Relaxed point defects in AlZn2Sb2Zr15 (R-3m)

Each is one defect in a periodic cell, named by the atoms that it adds and removes. Nearby atoms may have rearranged, and its site needn't be the most stable one. Unless it was free, the lattice is the bulk crystal's, which may come from another functional.

One Zr vacancy (Al3Sb6Zn6Zr44), relaxed in r2SCAN+rVV10:
59
Lattice="9.2946 5.3662 0 0 -10.7324 0 -3.0982 -1.7887 -12.6398" pbc="T T T"
Zr -3.046 -7.154 -12.638
Zr -1.53 -4.368 -12.609
Zr 1.532 -4.373 -12.604
Al 3.171 -1.789 -12.635
Zr -1.537 -0.962 -10.209
Zr 1.538 -0.96 -10.192
Zr -0.001 -8.957 -10.136
Zr -1.545 -6.269 -10.105
Zr 1.546 -6.271 -10.107
Zr 4.663 -6.297 -10.115
Sb 0.003 -3.588 -10.07
Zr 3.131 -3.6 -10.07
Sb 6.222 -3.613 -10.11
Zr 4.635 -0.928 -10.107
Sb 3.073 1.751 -10.11
Zr 6.167 1.766 -10.077
Zr 1.527 -8.061 -7.566
Zr -1.546 -8.041 -7.554
Zr 6.202 -5.41 -7.587
Zr -1.558 -2.669 -7.552
Zn -0.002 -0.015 -7.59
Zr 3.09 -0.047 -7.572
Zr 0.008 -5.382 -7.55
Zn 3.101 -5.383 -7.547
Zr 1.568 -2.681 -7.544
Zr 4.658 -2.697 -7.538
Zn 6.196 -0.012 -7.541
Zr 4.64 2.659 -7.548
Zr 1.531 -9.84 -5.096
Zn -0.003 -7.138 -5.093
Zr 3.091 -7.14 -5.09
Zn 6.197 -7.143 -5.098
Zr 1.572 -4.46 -5.074
Zr 4.644 -4.481 -5.086
Zr 7.735 -4.458 -5.102
Zr 0.008 -1.741 -5.068
Zr 6.191 -1.745 -5.053
Zr 4.657 0.88 -5.087
Zr 7.753 0.919 -5.092
Zn 3.1 -1.774 -5.05
Zr -0.033 -8.921 -2.57
Sb 3.096 -8.933 -2.569
Zr 6.226 1.812 -2.563
Zr 4.643 -6.252 -2.535
Zr 1.552 -6.25 -2.532
Zr 7.758 -6.227 -2.533
Zr 3.099 -3.564 -2.504
Sb 0.025 -3.54 -2.53
Sb 6.171 -3.542 -2.53
Zr 7.73 -0.858 -2.525
Zr 1.56 -0.829 -2.448
Zr 4.635 -0.827 -2.431
Zr 1.566 -8.148 -0.036
Al 3.098 -5.366 0
Zr 6.145 -5.367 -0.002
Al 9.222 -5.366 -0.005
Zr 7.745 -2.683 0
Zr 4.628 2.579 -0.031
Zr 7.745 2.683 0

One Zn vacancy (Al3Sb6Zn5Zr45), relaxed in r2SCAN+rVV10:
59
Lattice="9.2946 5.3662 0 0 -10.7324 0 -3.0982 -1.7887 -12.6398" pbc="T T T"
Zr 3.097 -7.153 -12.618
Al -3.095 -1.787 -12.637
Zr 1.552 0.896 -12.621
Zr 4.648 0.892 -12.618
Zr 0.005 -8.933 -10.104
Zr -1.545 -6.271 -10.122
Zr 1.534 -6.26 -10.108
Zr 4.653 -6.262 -10.095
Sb -0.002 -3.577 -10.09
Zr 3.091 -3.569 -10.122
Sb 6.196 -3.579 -10.09
Zr -1.552 -0.896 -10.114
Zr 1.561 -0.896 -10.104
Zr 4.641 -0.908 -10.108
Sb 3.1 1.79 -10.075
Zr 6.198 1.795 -10.095
Zr -1.54 -8.044 -7.559
Zr 1.537 -8.035 -7.557
Zr -0.014 -5.382 -7.563
Zr 6.203 -5.372 -7.561
Zr -1.551 -2.675 -7.561
Zr 1.558 -2.677 -7.559
Zr 4.626 -2.687 -7.563
Zr 3.104 -0.017 -7.557
Zr 4.651 2.685 -7.551
Zn 3.113 -5.377 -7.536
Zn -0.016 -0.009 -7.535
Zn 6.195 0.019 -7.536
Zn -0.002 -7.155 -5.084
Zr 3.056 -7.132 -5.086
Zr 1.554 -4.478 -5.103
Zr 4.608 -4.446 -5.091
Zr 7.785 -4.45 -5.088
Zr 0.039 -1.766 -5.088
Zn 3.097 -1.79 -5.084
Zr 6.193 -1.782 -5.103
Zr 4.646 0.847 -5.086
Zr 7.748 0.847 -5.091
Zr 1.544 0.891 -5.101
Sb -0.023 -3.562 -2.567
Sb 6.198 -3.605 -2.567
Sb 3.124 1.803 -2.565
Zr 0.014 -8.948 -2.536
Zr 1.548 -6.246 -2.537
Zr 4.612 -6.238 -2.467
Zr 3.087 -3.584 -2.539
Zr 1.552 -0.88 -2.536
Zr 4.659 -0.902 -2.537
Zr 7.734 -0.901 -2.539
Zr 6.198 1.747 -2.467
Zr 7.787 4.496 -2.458
Zr 1.559 -8.04 -0.004
Al 3.096 -5.365 -0.008
Zr 1.543 -2.675 -0.005
Zr 4.642 -2.691 -0.008
Zr 7.749 -2.692 -0.005
Zr 3.112 0.004 -0.004
Al 6.197 -0.002 -0.008
Zr 9.285 -0.001 -0.008

One Al vacancy (Al2Sb6Zn6Zr45), relaxed in r2SCAN+rVV10:
59
Lattice="9.2946 5.3662 0 0 -10.7324 0 -3.0982 -1.7887 -12.6398" pbc="T T T"
Zr 3.041 -7.155 -12.638
Zr 4.619 0.844 -12.638
Zr 0.009 -8.931 -10.11
Zr -1.544 -6.271 -10.107
Zr 1.537 -6.257 -10.109
Zr 4.621 -6.245 -10.052
Sb -0.024 -3.563 -10.107
Zr 3.091 -3.568 -10.107
Sb 6.197 -3.605 -10.107
Zr -1.521 -0.878 -10.061
Zr 1.564 -0.893 -10.11
Zr 4.645 -0.907 -10.109
Sb 3.123 1.803 -10.107
Zr 6.197 1.758 -10.052
Zr -1.54 -8.047 -7.557
Zr 1.541 -8.039 -7.561
Zr -0.002 -5.38 -7.555
Zn 3.103 -5.369 -7.559
Zr 6.194 -5.381 -7.553
Zr -1.563 -2.678 -7.553
Zr 1.555 -2.677 -7.557
Zr 4.634 -2.678 -7.555
Zn -0.006 -0.004 -7.568
Zr 3.103 -0.013 -7.561
Zn 6.196 0.005 -7.559
Zr 4.658 2.689 -7.541
Zn 0 -7.16 -5.081
Zr 3.093 -7.142 -5.079
Zr 1.562 -4.477 -5.085
Zr 4.641 -4.478 -5.083
Zr 7.759 -4.477 -5.087
Zr 0.002 -1.774 -5.087
Zn 3.094 -1.786 -5.081
Zr 6.199 -1.775 -5.085
Zr 1.539 0.888 -5.098
Zr 4.656 0.884 -5.079
Zr 7.737 0.892 -5.083
Zn 6.203 3.581 -5.072
Zr 0 -8.913 -2.588
Zr 1.576 -0.91 -2.588
Zr 7.718 4.456 -2.578
Zr 4.632 -6.262 -2.53
Zr 1.552 -6.248 -2.531
Zr 3.105 -3.587 -2.533
Sb 6.22 -3.592 -2.532
Sb -0.001 -3.55 -2.532
Zr 4.659 -0.898 -2.531
Zr 7.741 -0.884 -2.533
Sb 3.073 1.774 -2.533
Zr 6.187 1.776 -2.53
Zr 1.578 -7.999 -0.002
Zr 0 -5.366 0
Al 3.098 -5.366 0
Zr 1.576 -2.729 0
Zr 4.647 -2.683 0
Zr 7.719 -2.637 0
Zr 3.156 0 -0.002
Al 6.196 0 0
Zr 4.647 2.683 0

One Sb vacancy (Al3Sb5Zn6Zr45), relaxed in r2SCAN+rVV10:
59
Lattice="9.2946 5.3662 0 0 -10.7324 0 -3.0982 -1.7887 -12.6398" pbc="T T T"
Zr -3.085 -7.155 -12.636
Al 0.039 -7.178 -12.61
Zr -1.546 -4.48 -12.636
Zr 1.556 -4.46 -12.636
Zr 4.642 -4.465 -12.636
Al 3.098 -1.743 -12.61
Al 6.153 3.552 -12.609
Zr -0.003 -8.933 -10.124
Zr -1.535 -6.267 -10.102
Zr 1.54 -6.262 -10.12
Zr 4.659 -6.262 -10.119
Sb 0.001 -3.576 -10.078
Zr 3.1 -3.562 -10.102
Sb 6.198 -3.577 -10.078
Zr -1.561 -0.901 -10.107
Zr 1.557 -0.902 -10.124
Zr 4.642 -0.901 -10.12
Zr 6.201 1.799 -10.119
Zr 1.535 -8.042 -7.56
Zn 3.099 -5.393 -7.59
Zr 6.189 -5.386 -7.552
Zr -1.57 -2.679 -7.552
Zn 0.024 0.014 -7.591
Zr 3.097 -0.016 -7.56
Zn 6.174 0.014 -7.59
Zr 4.662 2.691 -7.555
Zr -1.53 -8.047 -7.548
Zr 0.011 -5.387 -7.549
Zr 1.561 -2.668 -7.548
Zr 4.635 -2.663 -7.549
Zn 0.008 -7.159 -5.097
Zr 3.097 -7.137 -5.107
Zr 1.571 -4.467 -5.085
Zr 4.632 -4.463 -5.095
Zr 7.752 -4.49 -5.091
Zr -0.012 -1.774 -5.091
Zn 3.098 -1.78 -5.097
Zr 6.212 -1.772 -5.085
Zr 1.536 0.887 -5.103
Zr 4.662 0.884 -5.107
Zr 7.745 0.877 -5.095
Zn 6.19 3.574 -5.097
Sb 0.003 -3.58 -2.56
Sb 6.196 -3.574 -2.56
Sb 3.094 1.786 -2.578
Zr -0.003 -8.96 -2.527
Zr 1.561 -6.257 -2.525
Zr 4.635 -6.254 -2.548
Zr 3.099 -3.583 -2.52
Zr 1.534 -0.889 -2.527
Zr 4.657 -0.886 -2.525
Zr 7.741 -0.89 -2.52
Zr 6.196 1.775 -2.548
Zr 7.747 4.473 -2.537
Zr 1.542 -8.063 -0.003
Zr 6.19 -5.356 -0.026
Zr 3.083 0 -0.003
Zr 4.632 2.674 -0.037
Zr 7.751 2.672 -0.026
